Relaxed crystal structures

FeF3 (Fd-3m), relaxed in r2SCAN:
{"group": "Fd-3m", "origin": 2, "cell": {"a": 10.339}, "sites": [["Fe", "16c", 0, 0, 0], ["F", "48f", 0.3105, 0.125, 0.125]]}

LiFe2F5 (Fddd), relaxed in r2SCAN+U:
{"group": "Fddd", "origin": 2, "cell": {"a": 7.924, "b": 8.32, "c": 13.206}, "sites": [["Li", "8a", 0.125, 0.125, 0.125], ["Fe", "16d", 0.5, 0.5, 0.5], ["F", "8b", 0.125, 0.125, 0.625], ["F", "32h", 0.015, 0.0064, 0.7999]]}

CsFeF4 (P4/nmm), relaxed in r2SCAN+U:
{"group": "P4/nmm", "origin": 2, "cell": {"a": 7.828, "c": 6.523}, "sites": [["Fe", "4d", 0, 0, 0], ["Cs", "2b", 0.75, 0.25, 0.5], ["Cs", "2c", 0.25, 0.25, 0.4468], ["F", "8i", 0.25, 0.9977, 0.043], ["F", "8j", 0.9729, 0.9729, 0.2843]]}
